Relaxed structures from a DFT study of the P vacancy at the intrinsic stacking fault on (111) in AlP (F-43m)

They can include metastable forms, forms that only their symmetry keeps from distorting, and reference structures, such as a clean host or a free molecule. Many lattices were held, and may come from another functional. Learned potentials proposed many of the starting structures, and made any amorphous part.

A periodic cell with the fault and a point defect at one site (96 Al and 95 P atoms, charge +1), relaxed in r2SCAN:
191
Lattice="11.6084 -6.7021 0 0 13.4042 0 0 0 25.2968" pbc="T T T"
P 5.81 -3.353 2.36
P 9.675 -3.349 2.36
P 0 0.002 2.36
P 3.869 0.001 2.36
P 7.739 0.002 2.352
P 5.798 3.35 2.361
P 1.933 3.353 2.36
P 9.673 3.354 2.36
P 0 6.711 2.361
P 3.869 6.704 2.353
P 7.739 6.703 2.36
P 1.935 10.056 2.36
Al 1.934 -1.114 3.146
Al 5.806 -1.117 3.139
Al 9.674 -1.112 3.139
Al 0 2.235 3.146
Al 7.737 2.235 3.14
Al 1.934 5.59 3.14
Al 5.802 5.586 3.14
Al 9.674 5.588 3.146
Al 3.872 8.937 3.14
Al 7.745 -4.47 3.151
Al 3.863 2.233 3.152
Al 0 8.945 3.152
P 7.751 -4.472 5.533
P 1.937 -1.116 5.527
P 5.809 -1.117 5.514
P 9.675 -1.11 5.514
P 0.002 2.237 5.527
P 3.861 2.23 5.534
P 7.737 2.234 5.514
P 1.936 5.591 5.514
P 5.802 5.585 5.514
P 9.674 5.587 5.527
P 3.875 8.936 5.514
P 0.002 8.951 5.534
Al 9.689 -5.591 6.318
Al 3.878 -2.236 6.295
Al 7.745 -2.231 6.3
Al 1.923 1.111 6.318
Al 5.805 1.115 6.301
Al 9.673 1.123 6.301
Al 0.001 4.478 6.295
Al 3.867 4.471 6.301
Al 7.734 4.466 6.296
Al 1.939 7.824 6.3
Al 5.808 7.817 6.3
Al 0.002 11.188 6.318
P 9.683 -5.587 8.721
P 3.881 -2.237 8.668
P 7.745 -2.23 8.674
P 1.93 1.115 8.722
P 5.806 1.116 8.675
P 9.674 1.122 8.675
P 0.003 4.48 8.668
P 3.869 4.471 8.675
P 7.734 4.465 8.668
P 1.94 7.824 8.675
P 5.808 7.818 8.675
P 0.003 11.182 8.722
Al 5.814 -3.353 9.463
Al 9.682 -3.333 9.463
Al 0.002 0.004 9.494
Al 3.882 -0.01 9.464
Al 7.742 0.002 9.47
Al 5.8 3.349 9.464
Al 1.932 3.368 9.464
Al 9.661 3.351 9.464
Al 0.003 6.713 9.464
Al 3.872 6.705 9.47
Al 7.732 6.691 9.464
Al 1.954 10.053 9.464
P 5.816 -3.355 11.84
P 9.708 -3.372 11.838
P 3.836 -0.013 11.839
P 7.741 0.001 11.848
P 1.906 3.33 11.838
P 5.798 3.348 11.841
P 9.681 3.391 11.838
P 0.003 6.715 11.84
P 3.873 6.705 11.848
P 7.779 6.688 11.838
P 1.933 10.093 11.839
Al 9.71 -5.601 12.625
Al 3.887 -2.24 12.65
Al 7.752 -2.246 12.645
Al 1.908 1.103 12.628
Al 5.79 1.117 12.645
Al 9.682 1.133 12.645
Al 0.003 4.487 12.649
Al 3.863 4.457 12.645
Al 1.932 7.836 12.645
Al 5.825 7.819 12.645
Al 0.003 11.202 12.63
Al 7.727 4.462 12.65
P 9.699 -5.597 14.988
P 3.88 -2.238 15.016
P 7.747 -2.236 15.013
P 1.913 1.106 14.99
P 5.8 1.115 15.014
P 9.676 1.125 15.013
P 0.002 4.48 15.015
P 3.865 4.466 15.014
P 7.732 4.464 15.016
P 1.937 7.828 15.014
P 5.813 7.818 15.013
P 0.002 11.198 14.992
Al 5.815 -3.354 15.811
Al 9.684 -3.35 15.796
Al 0.001 0.002 15.837
Al 3.867 -0.006 15.797
Al 7.741 0.001 15.804
Al 5.797 3.347 15.811
Al 1.928 3.354 15.797
Al 9.671 3.359 15.798
Al 0.002 6.714 15.811
Al 3.872 6.704 15.804
Al 7.745 6.697 15.797
Al 1.942 10.061 15.798
P 9.675 -3.356 18.162
P 5.804 -3.35 18.173
P -0.001 0.001 18.19
P 3.863 0.004 18.164
P 7.739 0.001 18.169
P 1.933 3.346 18.163
P 5.804 3.352 18.174
P 9.678 3.356 18.164
P 0 6.703 18.174
P 3.87 6.704 18.169
P 7.745 6.706 18.163
P 1.93 10.059 18.164
Al 7.739 -4.467 18.963
Al 1.937 -1.117 18.971
Al 5.801 -1.113 18.96
Al 9.673 -1.119 18.96
Al 0 2.239 18.97
Al 3.869 2.235 18.964
Al 7.741 2.236 18.96
Al 1.936 5.584 18.96
Al 5.807 5.589 18.96
Al 9.67 5.584 18.971
Al 0 8.938 18.964
Al 3.867 8.939 18.96
P 7.739 -4.467 21.33
P 11.607 -4.465 21.336
P 1.934 -1.116 21.337
P 5.801 -1.115 21.328
P 9.672 -1.117 21.328
P 3.867 2.235 21.331
P 7.739 2.236 21.328
P 11.607 2.237 21.331
P 1.934 5.585 21.328
P 5.804 5.588 21.328
P 9.671 5.586 21.337
P 3.867 8.939 21.329
Al 9.672 -5.583 22.125
Al 3.87 -2.233 22.125
Al 7.737 -2.232 22.119
Al 11.607 -2.23 22.125
Al 1.934 1.119 22.125
Al 5.803 1.119 22.12
Al 9.672 1.118 22.12
Al 3.869 4.47 22.12
Al 7.736 4.468 22.125
Al 11.607 4.469 22.125
Al 1.933 7.82 22.12
Al 5.803 7.821 22.12
P 9.672 -5.583 24.495
P 3.87 -2.233 24.496
P 7.738 -2.233 24.49
P 11.607 -2.23 24.496
P 1.933 1.119 24.495
P 5.802 1.118 24.491
P 9.672 1.12 24.491
P 3.867 4.469 24.491
P 7.735 4.468 24.496
P 11.607 4.47 24.495
P 1.933 7.822 24.491
P 5.803 7.82 24.491
Al 11.607 -6.7 25.282
Al 5.806 -3.351 25.282
Al 9.672 -3.349 25.282
Al 3.868 0.002 25.282
Al 7.737 0.002 25.277
Al 11.607 0.006 25.283
Al 1.933 3.353 25.282
Al 5.8 3.351 25.283
Al 9.672 3.353 25.282
Al 3.868 6.704 25.277
Al 7.737 6.704 25.282
Al 1.933 10.055 25.282

A periodic cell with the fault and a point defect at one site (96 Al and 95 P atoms, charge +1), relaxed in r2SCAN:
191
Lattice="11.6084 -6.7021 0 0 13.4042 0 0 0 25.2968" pbc="T T T"
P 5.805 -3.352 2.363
P 9.673 -3.352 2.358
P 0 -0.001 2.36
P 3.869 -0.001 2.361
P 7.739 -0.002 2.363
P 1.935 3.35 2.36
P 5.805 3.35 2.358
P 9.673 3.351 2.363
P 0.001 6.702 2.362
P 3.869 6.702 2.363
P 7.738 6.7 2.363
P 1.935 10.052 2.358
Al 1.935 -1.118 3.148
Al 5.804 -1.117 3.15
Al 0 2.234 3.148
Al 3.87 2.233 3.148
Al 1.935 5.583 3.15
Al 9.674 5.585 3.15
Al 7.741 -4.47 3.151
Al 9.675 -1.119 3.15
Al 7.738 2.232 3.15
Al 5.803 5.583 3.151
Al 0 8.937 3.15
Al 3.869 8.937 3.151
P 7.743 -4.471 5.525
P 1.935 -1.117 5.523
P 5.804 -1.117 5.523
P 9.678 -1.12 5.525
P 0.001 2.233 5.523
P 3.869 2.233 5.524
P 7.736 2.231 5.525
P 1.935 5.584 5.523
P 5.801 5.582 5.525
P 9.674 5.585 5.523
P 0.001 8.94 5.525
P 3.87 8.94 5.525
Al 9.679 -5.588 6.313
Al 3.87 -2.23 6.314
Al 7.74 -2.235 6.305
Al 1.935 1.116 6.307
Al 5.801 1.114 6.313
Al 9.675 1.116 6.305
Al 0.005 4.465 6.313
Al 3.866 4.465 6.313
Al 7.739 4.467 6.305
Al 1.935 7.819 6.305
Al 5.805 7.819 6.305
Al 0 11.175 6.313
P 9.683 -5.59 8.693
P 3.869 -2.226 8.694
P 7.739 -2.234 8.678
P 1.936 1.116 8.688
P 5.797 1.112 8.694
P 9.675 1.116 8.679
P 0.008 4.461 8.693
P 3.864 4.462 8.693
P 7.742 4.468 8.678
P 1.936 7.816 8.678
P 5.805 7.818 8.68
P 0.002 11.178 8.693
Al 5.805 -3.352 9.469
Al 9.672 -3.35 9.466
Al 0.014 0.006 9.496
Al 3.858 0.006 9.497
Al 7.74 -0.001 9.468
Al 1.936 3.336 9.496
Al 5.808 3.351 9.466
Al 9.676 3.35 9.468
Al 0.001 6.7 9.468
Al 3.871 6.7 9.468
Al 7.741 6.701 9.468
Al 1.936 10.049 9.466
P 9.669 -3.349 11.846
P 5.813 3.353 11.846
P 1.937 10.044 11.846
P 5.804 -3.352 11.851
P 0.018 0.008 11.906
P 3.856 0.008 11.907
P 7.739 0 11.85
P 1.937 3.333 11.905
P 9.677 3.35 11.85
P 0.002 6.699 11.85
P 3.872 6.699 11.85
P 7.742 6.701 11.85
Al 9.667 -5.577 12.635
Al 7.736 -2.233 12.64
Al 11.597 -2.234 12.636
Al 5.814 1.126 12.636
Al 9.676 1.115 12.639
Al 3.885 4.469 12.636
Al 7.746 4.469 12.639
Al 1.937 7.812 12.64
Al 5.806 7.818 12.639
Al 0.007 11.156 12.635
Al 3.866 11.156 12.636
Al 1.937 1.117 12.732
P 9.703 -5.569 15.011
P 3.841 -2.219 15.013
P 7.732 -2.231 15.018
P 5.777 1.133 15.013
P 9.676 1.113 15.018
P 0.002 4.43 15.012
P 3.872 4.431 15.012
P 7.749 4.471 15.018
P 1.937 7.807 15.018
P 5.805 7.818 15.018
P 0.032 11.184 15.012
Al 5.797 -3.344 15.814
Al 9.661 -3.344 15.825
Al 0.008 0.002 15.791
Al 3.86 0.006 15.79
Al 7.728 0 15.814
Al 1.938 3.327 15.785
Al 5.821 3.358 15.826
Al 9.684 3.357 15.813
Al 0.006 6.687 15.813
Al 3.867 6.687 15.813
Al 7.752 6.703 15.813
Al 1.937 10.034 15.826
P 0.03 0.014 18.146
P 3.841 0.015 18.146
P 1.936 3.313 18.143
P 9.669 -3.35 18.184
P 7.735 0.004 18.176
P 11.607 -0.011 18.174
P 9.683 3.349 18.175
P 5.812 3.352 18.185
P 3.874 6.691 18.175
P 7.745 6.707 18.175
P 1.936 10.043 18.185
P 5.797 10.052 18.175
Al 5.797 -1.115 18.95
Al 1.936 5.572 18.948
Al 9.682 5.587 18.949
Al 7.734 -4.466 18.976
Al 11.602 -4.465 18.972
Al 9.668 -1.116 18.976
Al 3.879 2.237 18.973
Al 7.746 2.236 18.976
Al 5.812 5.586 18.976
Al 0.001 8.926 18.976
Al 3.87 8.926 18.976
Al 1.936 12.275 18.973
P 1.935 -1.118 21.334
P 5.794 -1.113 21.32
P 9.671 -1.118 21.339
P 0.002 2.231 21.333
P 3.869 2.231 21.335
P 7.743 2.234 21.339
P 1.935 5.57 21.318
P 5.808 5.585 21.339
P 9.685 5.589 21.319
P 0 8.93 21.339
P 3.869 8.93 21.339
P 7.736 8.936 21.339
Al 9.673 -5.586 22.127
Al 7.731 -2.232 22.123
Al 11.607 -2.236 22.127
Al 1.935 1.115 22.13
Al 5.806 1.116 22.128
Al 9.674 1.115 22.136
Al 3.872 4.466 22.127
Al 7.747 4.471 22.123
Al 1.935 7.807 22.123
Al 5.805 7.817 22.136
Al 0.001 11.166 22.127
Al 3.869 11.166 22.127
P 7.735 -2.233 24.492
P 1.935 1.115 24.496
P 5.804 1.115 24.495
P 9.674 1.115 24.501
P 0 4.466 24.494
P 3.87 4.466 24.495
P 7.743 4.469 24.492
P 1.935 7.813 24.492
P 5.804 7.818 24.502
P 9.674 7.818 24.494
P 0 11.168 24.494
P 3.869 11.168 24.495
Al 5.804 -3.352 25.289
Al 9.672 -3.351 25.283
Al 3.87 -0.002 25.287
Al 7.738 -0.002 25.289
Al 1.935 3.35 25.287
Al 5.807 3.351 25.283
Al 9.674 3.35 25.289
Al 0 6.699 25.289
Al 3.869 6.7 25.289
Al 7.74 6.701 25.289
Al 1.934 10.049 25.283
Al 0 13.403 25.286

A periodic cell with the fault and a point defect at one site (96 Al and 95 P atoms, charge +1), relaxed in r2SCAN:
191
Lattice="11.6084 -6.7021 0 0 13.4042 0 0 0 25.2968" pbc="T T T"
Al 9.679 -3.353 -0.002
Al 5.799 3.349 -0.002
Al 1.935 10.061 -0.002
P 5.806 -3.352 2.361
P 9.682 -3.355 2.379
P -0.001 0.001 2.37
P 3.87 0 2.37
P 7.741 -0.001 2.361
P 5.794 3.346 2.379
P 1.934 3.353 2.37
P 9.67 3.351 2.361
P 0 6.707 2.361
P 3.869 6.706 2.361
P 7.736 6.701 2.361
P 1.934 10.065 2.38
Al 5.809 -1.119 3.142
Al 9.676 -1.115 3.147
Al 7.738 2.232 3.147
Al 11.605 2.238 3.147
Al 1.934 5.591 3.143
Al 5.8 5.587 3.147
Al 9.668 5.584 3.143
Al 3.871 8.939 3.147
Al 7.739 8.934 3.147
Al 1.934 -1.101 3.16
Al 0.012 2.228 3.16
Al 3.856 2.227 3.16
P 7.738 -4.468 5.522
P 5.807 -1.118 5.517
P 9.674 -1.115 5.522
P 7.738 2.234 5.523
P 11.607 2.236 5.523
P 1.934 5.59 5.517
P 5.802 5.587 5.522
P 9.67 5.584 5.517
P 3.87 8.938 5.522
P 1.934 -1.107 5.561
P 0.006 2.231 5.561
P 3.861 2.231 5.562
Al 3.88 -2.236 6.303
Al 7.741 -2.234 6.304
Al 1.934 1.118 6.32
Al 5.812 1.111 6.303
Al 9.673 1.118 6.311
Al 0.002 4.481 6.304
Al 3.866 4.48 6.304
Al 7.736 4.468 6.304
Al 11.597 4.466 6.304
Al 1.934 7.823 6.305
Al 5.804 7.821 6.311
Al 9.664 7.813 6.303
P 9.711 -5.574 8.672
P 3.844 -2.207 8.672
P 7.733 -2.229 8.674
P 5.768 1.129 8.673
P 9.674 1.118 8.683
P 0.01 4.433 8.672
P 3.86 4.433 8.673
P 7.745 4.473 8.674
P 1.935 7.813 8.674
P 5.804 7.821 8.683
P 0.026 11.199 8.673
Al 5.798 -3.337 9.482
Al 9.664 -3.344 9.479
Al 0.032 0.021 9.468
Al 3.845 0.015 9.472
Al 7.724 0.002 9.482
Al 1.935 3.317 9.47
Al 5.813 3.359 9.479
Al 9.681 3.366 9.482
Al 0.008 6.69 9.482
Al 3.862 6.691 9.482
Al 7.755 6.704 9.481
Al 1.934 10.044 9.48
P 5.8 -3.344 11.85
P 9.667 -3.344 11.847
P 0.024 0.016 11.829
P 3.847 0.016 11.83
P 7.734 0.005 11.849
P 1.935 3.327 11.83
P 5.812 3.358 11.847
P 9.679 3.357 11.85
P 0.001 6.698 11.85
P 3.87 6.699 11.85
P 7.746 6.708 11.849
P 1.935 10.047 11.848
Al 9.677 -5.575 12.638
Al 11.604 -2.237 12.639
Al 5.803 1.127 12.639
Al 9.675 1.12 12.647
Al 3.875 4.465 12.639
Al 5.806 7.822 12.647
Al 0.008 11.172 12.639
Al 3.863 11.171 12.639
Al 7.733 -2.227 12.653
Al 1.935 1.12 12.682
Al 7.746 4.475 12.652
Al 1.935 7.814 12.653
P 9.68 -5.585 15.012
P 3.87 -2.226 15.012
P 7.741 -2.232 15.022
P 1.936 1.12 15.041
P 5.8 1.117 15.012
P 9.675 1.12 15.019
P 0.006 4.468 15.012
P 3.866 4.468 15.012
P 7.739 4.47 15.021
P 1.936 7.824 15.022
P 5.805 7.822 15.019
P 0.001 11.179 15.012
Al 11.606 -6.701 15.821
Al 9.678 -3.35 15.807
Al 5.804 -3.347 15.81
Al 3.874 0.001 15.821
Al 7.739 0.003 15.81
Al 1.936 3.358 15.822
Al 5.802 3.352 15.807
Al 9.676 3.355 15.81
Al 0.001 6.704 15.81
Al 3.87 6.704 15.81
Al 7.742 6.705 15.809
Al 1.936 10.06 15.808
P 5.804 -3.348 18.177
P 9.676 -3.349 18.175
P 0 0.002 18.186
P 3.872 0.002 18.185
P 7.739 0.003 18.177
P 1.936 3.355 18.186
P 5.804 3.353 18.175
P 9.676 3.355 18.177
P 0.001 6.704 18.178
P 3.87 6.704 18.177
P 7.741 6.705 18.177
P 1.936 10.057 18.175
Al 7.74 -4.465 18.967
Al 1.936 -1.116 18.973
Al 5.807 -1.116 18.974
Al 9.674 -1.115 18.967
Al 0 2.237 18.973
Al 3.872 2.237 18.973
Al 7.74 2.237 18.967
Al 1.936 5.59 18.974
Al 5.806 5.587 18.967
Al 9.673 5.587 18.974
Al 0.002 8.939 18.967
Al 3.87 8.939 18.967
P 7.741 -4.466 21.338
P 1.935 -1.115 21.343
P 5.807 -1.116 21.344
P 9.675 -1.116 21.338
P 0 2.236 21.343
P 3.87 2.236 21.342
P 7.739 2.236 21.338
P 1.935 5.589 21.345
P 5.804 5.586 21.338
P 9.672 5.586 21.345
P 0.001 8.939 21.338
P 3.869 8.939 21.338
Al 9.674 -5.583 22.13
Al 3.87 -2.232 22.13
Al 7.742 -2.234 22.13
Al 1.935 1.119 22.129
Al 5.805 1.119 22.129
Al 9.674 1.119 22.124
Al 0 4.47 22.13
Al 3.87 4.47 22.13
Al 7.736 4.468 22.13
Al 1.935 7.825 22.13
Al 5.805 7.821 22.123
Al 0 11.172 22.13
P 9.674 -5.584 24.504
P 3.87 -2.232 24.504
P 7.744 -2.236 24.504
P 1.935 1.118 24.503
P 5.804 1.117 24.503
P 9.674 1.118 24.496
P 0.001 4.469 24.504
P 3.869 4.469 24.504
P 7.734 4.466 24.505
P 1.935 7.827 24.505
P 5.804 7.82 24.496
P -0.001 11.172 24.504
Al 5.806 -3.351 25.283
Al 0.001 0.002 25.287
Al 3.869 0.002 25.287
Al 7.741 0 25.283
Al 1.935 3.351 25.288
Al 9.671 3.351 25.284
Al 0 6.706 25.284
Al 3.869 6.706 25.283
Al 7.737 6.702 25.283

A periodic cell with the fault and a point defect at one site (96 Al and 95 P atoms, charge +1), relaxed in r2SCAN:
191
Lattice="11.6084 -6.7021 0 0 13.4042 0 0 0 25.2968" pbc="T T T"
P 5.8 -3.349 2.35
P 5.807 3.353 2.349
P -0.001 6.698 2.349
P 9.673 -3.351 2.352
P -0.001 0 2.353
P 3.869 0 2.352
P 7.738 0 2.357
P 1.934 3.351 2.352
P 9.673 3.351 2.352
P 3.869 6.702 2.357
P 7.738 6.702 2.352
P 1.934 10.053 2.352
Al 7.736 -4.467 3.141
Al 1.935 -1.117 3.144
Al 5.803 -1.117 3.146
Al 9.673 -1.118 3.146
Al 0 2.234 3.144
Al 3.871 2.235 3.141
Al 7.739 2.235 3.146
Al 1.934 5.584 3.146
Al 5.804 5.585 3.146
Al 9.673 5.585 3.144
Al -0.001 8.933 3.141
Al 3.869 8.937 3.146
P 7.738 -4.468 5.512
P 1.935 -1.117 5.514
P 5.803 -1.118 5.517
P 9.674 -1.117 5.516
P 0 2.234 5.514
P 3.869 2.234 5.512
P 7.738 2.235 5.516
P 1.934 5.585 5.516
P 5.804 5.585 5.516
P 9.673 5.585 5.514
P 0 8.936 5.512
P 3.87 8.937 5.517
Al 9.673 -5.585 6.3
Al 3.869 -2.234 6.306
Al 7.739 -2.235 6.303
Al 1.935 1.117 6.3
Al 5.803 1.117 6.303
Al 9.674 1.118 6.303
Al 0 4.467 6.305
Al 3.868 4.468 6.303
Al 7.739 4.469 6.305
Al 1.934 7.82 6.303
Al 5.805 7.819 6.303
Al 0 11.17 6.3
P 9.674 -5.585 8.674
P 3.867 -2.233 8.68
P 7.74 -2.235 8.676
P 1.934 1.117 8.674
P 5.802 1.116 8.676
P 9.673 1.12 8.676
P 0 4.467 8.68
P 3.867 4.467 8.676
P 7.74 4.469 8.68
P 1.934 7.822 8.676
P 5.806 7.818 8.676
P 0 11.171 8.674
Al 5.804 -3.351 9.465
Al 9.674 -3.354 9.47
Al 0 0.001 9.463
Al 3.866 0.002 9.471
Al 7.739 0.001 9.464
Al 1.934 3.348 9.471
Al 5.804 3.352 9.465
Al 9.676 3.353 9.471
Al 0 6.703 9.465
Al 3.869 6.703 9.464
Al 7.742 6.704 9.471
Al 1.932 10.056 9.471
P 5.804 -3.35 11.846
P -0.001 0.001 11.848
P 7.738 0.001 11.845
P 5.803 3.352 11.846
P -0.001 6.703 11.846
P 3.869 6.703 11.845
P 9.674 -3.357 11.857
P 3.862 0.004 11.857
P 1.933 3.345 11.857
P 9.679 3.356 11.857
P 7.745 6.706 11.857
P 1.928 10.058 11.857
Al 3.87 -2.234 12.633
Al 7.738 -2.233 12.633
Al 5.804 1.118 12.633
Al 9.673 1.118 12.633
Al -0.001 4.47 12.633
Al 3.869 4.469 12.633
Al 7.737 4.468 12.633
Al 1.934 7.82 12.633
Al 5.804 7.82 12.633
Al 9.684 -5.591 12.651
Al 1.923 1.112 12.652
Al -0.001 11.185 12.652
P 3.871 -2.234 15.014
P 7.738 -2.233 15.015
P 5.804 1.119 15.015
P 9.673 1.119 15.015
P -0.001 4.472 15.014
P 3.869 4.469 15.015
P 7.736 4.468 15.014
P 1.934 7.82 15.015
P 5.803 7.821 15.015
P 9.684 -5.59 15.057
P 1.922 1.111 15.058
P -0.001 11.186 15.058
Al 5.805 -3.351 15.798
Al 9.673 -3.341 15.794
Al 3.876 -0.004 15.793
Al 7.738 0.001 15.799
Al 9.665 3.349 15.794
Al 1.933 3.361 15.794
Al 5.802 3.352 15.798
Al -0.001 6.705 15.798
Al 3.868 6.703 15.799
Al 7.731 6.699 15.794
Al 1.942 10.051 15.793
Al 11.607 -6.7 15.851
P 9.679 -3.385 18.163
P 5.797 -3.347 18.169
P 3.838 0.013 18.164
P 7.739 0 18.171
P 1.928 3.317 18.164
P 5.81 3.355 18.169
P 9.7 3.374 18.164
P 0 6.696 18.169
P 3.868 6.702 18.171
P 7.77 6.715 18.163
P 1.908 10.075 18.164
Al 7.728 -4.462 18.971
Al 11.607 -4.491 18.95
Al 1.922 -1.109 18.953
Al 5.792 -1.116 18.967
Al 9.679 -1.129 18.967
Al 3.879 2.241 18.972
Al 7.746 2.245 18.967
Al 1.928 5.573 18.967
Al 5.816 5.586 18.967
Al 9.691 5.597 18.951
Al -0.001 8.925 18.971
Al 3.862 8.946 18.967
P 7.734 -4.466 21.333
P 1.906 -1.101 21.306
P 5.799 -1.111 21.329
P 9.671 -1.125 21.329
P -0.001 2.2 21.305
P 3.874 2.236 21.333
P 7.747 2.235 21.328
P 1.937 5.577 21.329
P 5.809 5.591 21.329
P 9.702 5.601 21.305
P -0.001 8.93 21.333
P 3.861 8.937 21.329
Al 9.664 -5.58 22.129
Al 3.863 -2.231 22.106
Al 7.732 -2.233 22.127
Al 1.943 1.122 22.129
Al 5.809 1.121 22.127
Al 9.675 1.11 22.127
Al 0 4.46 22.105
Al 3.875 4.47 22.127
Al 7.745 4.472 22.105
Al 1.933 7.812 22.127
Al 5.799 7.823 22.127
Al -0.001 11.159 22.129
P 9.674 -5.586 24.489
P 3.859 -2.229 24.475
P 7.735 -2.233 24.491
P 1.934 1.116 24.489
P 5.807 1.119 24.491
P 9.674 1.113 24.491
P -0.001 4.456 24.475
P 3.872 4.469 24.491
P 7.749 4.473 24.475
P 1.934 7.815 24.491
P 5.801 7.821 24.491
P -0.001 11.17 24.489
Al 9.671 -3.351 25.281
Al 5.797 -3.347 25.278
Al 0 -0.001 25.284
Al 3.871 0.001 25.281
Al 7.738 -0.001 25.287
Al 9.674 3.348 25.281
Al 1.937 3.351 25.281
Al 5.811 3.355 25.277
Al -0.001 6.693 25.277
Al 3.869 6.702 25.287
Al 7.737 6.703 25.281
Al 1.934 10.05 25.282

A periodic cell with the fault and a point defect at one site (96 Al and 95 P atoms, charge +1), relaxed in r2SCAN:
191
Lattice="11.6084 -6.7021 0 0 13.4042 0 0 0 25.2968" pbc="T T T"
Al 11.607 6.699 0.022
P 9.679 -3.386 2.349
P 3.83 0.011 2.349
P 1.927 3.317 2.347
P 9.699 3.375 2.348
P 7.773 6.713 2.349
P 1.904 10.078 2.348
P 5.796 -3.347 2.352
P 7.736 0 2.356
P 11.606 -0.008 2.352
P 5.808 3.356 2.352
P 3.867 6.703 2.357
Al -0.001 2.218 3.143
Al 9.698 5.598 3.137
Al 3.858 8.949 3.15
Al 1.9 12.305 3.134
Al 5.787 -1.116 3.151
Al 9.677 -1.129 3.151
Al 3.878 2.239 3.154
Al 7.744 2.246 3.15
Al 11.606 2.222 3.154
Al 1.927 5.574 3.151
Al 5.817 5.587 3.15
Al 7.726 8.942 3.154
P 7.731 -4.465 5.516
P 11.607 -4.5 5.494
P 5.795 -1.111 5.512
P 9.668 -1.125 5.512
P 3.872 2.238 5.516
P 7.744 2.236 5.512
P 11.605 2.229 5.516
P 1.935 5.578 5.513
P 5.807 5.593 5.512
P 9.699 5.602 5.492
P 3.857 8.939 5.511
P 1.901 12.304 5.489
Al 3.858 -2.228 6.288
Al 7.729 -2.232 6.31
Al 11.606 -2.24 6.291
Al 1.943 1.122 6.313
Al 5.806 1.122 6.31
Al 9.672 1.11 6.31
Al 3.874 4.471 6.31
Al 7.742 4.472 6.29
Al 11.604 4.458 6.314
Al 1.93 7.814 6.31
Al 5.796 7.825 6.31
Al 9.661 7.825 6.314
P 3.856 -2.227 8.658
P 7.733 -2.233 8.673
P 11.606 -2.245 8.66
P 1.931 1.118 8.673
P 5.804 1.12 8.673
P 9.671 1.114 8.673
P 3.87 4.47 8.673
P 7.746 4.475 8.659
P 11.604 4.469 8.674
P 1.931 7.817 8.673
P 5.799 7.822 8.673
P 9.671 7.819 8.673
Al 11.606 -6.702 9.474
Al 9.668 -3.35 9.471
Al 5.794 -3.346 9.465
Al 3.868 0.002 9.471
Al 7.736 0 9.474
Al 11.605 -0.007 9.466
Al 9.671 3.349 9.471
Al 1.935 3.353 9.471
Al 5.808 3.356 9.466
Al 3.866 6.703 9.474
Al 7.734 6.705 9.471
Al 1.931 10.052 9.471
P 11.606 -6.702 11.846
P 9.671 -3.351 11.845
P 5.798 -3.348 11.841
P 3.867 0 11.844
P 7.736 0.001 11.846
P 11.606 -0.003 11.842
P 1.932 3.352 11.845
P 5.804 3.354 11.841
P 9.67 3.352 11.845
P 3.866 6.703 11.847
P 7.736 6.703 11.844
P 1.932 10.054 11.844
Al 9.67 -5.585 12.641
Al 3.866 -2.233 12.643
Al 7.735 -2.234 12.639
Al 11.605 -2.234 12.643
Al 1.932 1.118 12.641
Al 5.801 1.119 12.639
Al 9.672 1.117 12.639
Al 3.868 4.468 12.639
Al 7.736 4.469 12.643
Al 11.605 4.468 12.641
Al 1.93 7.819 12.639
Al 5.801 7.822 12.639
P 9.671 -5.585 15.018
P 3.868 -2.234 15.02
P 7.737 -2.235 15.016
P 11.606 -2.232 15.021
P 1.932 1.117 15.018
P 5.801 1.118 15.016
P 9.672 1.118 15.016
P 3.866 4.468 15.016
P 7.735 4.468 15.021
P 11.606 4.468 15.018
P 1.931 7.821 15.016
P 5.803 7.82 15.016
Al 11.606 -6.702 15.805
Al 5.804 -3.352 15.806
Al 9.671 -3.351 15.806
Al 3.867 0.001 15.805
Al 7.736 0 15.8
Al 11.606 0.003 15.806
Al 1.932 3.351 15.806
Al 5.799 3.35 15.806
Al 9.671 3.352 15.806
Al 3.867 6.703 15.8
Al 7.737 6.703 15.806
Al 1.932 10.054 15.806
P 11.606 -6.702 18.178
P 5.807 -3.354 18.18
P 9.673 -3.351 18.179
P 3.866 -0.001 18.179
P 7.737 0 18.172
P 11.606 0.006 18.18
P 5.797 3.348 18.18
P 1.932 3.351 18.179
P 9.671 3.352 18.18
P 3.867 6.702 18.172
P 7.737 6.701 18.18
P 1.933 10.054 18.18
Al 7.742 -4.471 18.971
Al 11.606 -4.469 18.964
Al 1.932 -1.116 18.965
Al 5.804 -1.118 18.959
Al 9.672 -1.115 18.959
Al 3.862 2.231 18.971
Al 7.735 2.233 18.959
Al 11.606 2.24 18.971
Al 1.933 5.587 18.959
Al 5.8 5.584 18.959
Al 9.673 5.586 18.964
Al 3.869 8.935 18.959
P 11.606 -4.468 21.344
P 5.805 -1.119 21.334
P 9.672 -1.115 21.334
P 7.734 2.233 21.334
P 1.932 5.587 21.334
P 5.799 5.584 21.334
P 9.671 5.584 21.344
P 3.87 8.935 21.334
P 1.933 12.286 21.344
P 3.857 2.228 21.353
P 11.606 2.245 21.352
P 7.747 8.93 21.352
Al 3.873 -2.237 22.116
Al 7.74 -2.234 22.119
Al 11.606 -2.229 22.116
Al 1.919 1.108 22.136
Al 5.801 1.114 22.119
Al 9.669 1.119 22.119
Al 3.864 4.468 22.119
Al 7.732 4.466 22.116
Al 11.606 4.483 22.135
Al 1.935 7.821 22.119
Al 5.803 7.816 22.119
Al 9.686 7.81 22.136
P 3.871 -2.236 24.49
P 7.739 -2.234 24.495
P 11.606 -2.231 24.49
P 1.922 1.109 24.536
P 5.803 1.116 24.494
P 9.671 1.118 24.494
P 3.866 4.468 24.494
P 7.734 4.466 24.491
P 11.606 4.478 24.534
P 1.933 7.819 24.494
P 5.802 7.818 24.495
P 9.683 7.812 24.537
Al 5.805 -3.353 25.278
Al 9.673 -3.342 25.276
Al 3.876 -0.006 25.276
Al 7.737 0 25.282
Al 11.606 0.002 25.278
Al 5.8 3.35 25.277
Al 9.662 3.347 25.275
Al 1.931 3.359 25.274
Al 3.867 6.702 25.282
Al 7.729 6.696 25.276
Al 1.942 10.049 25.275
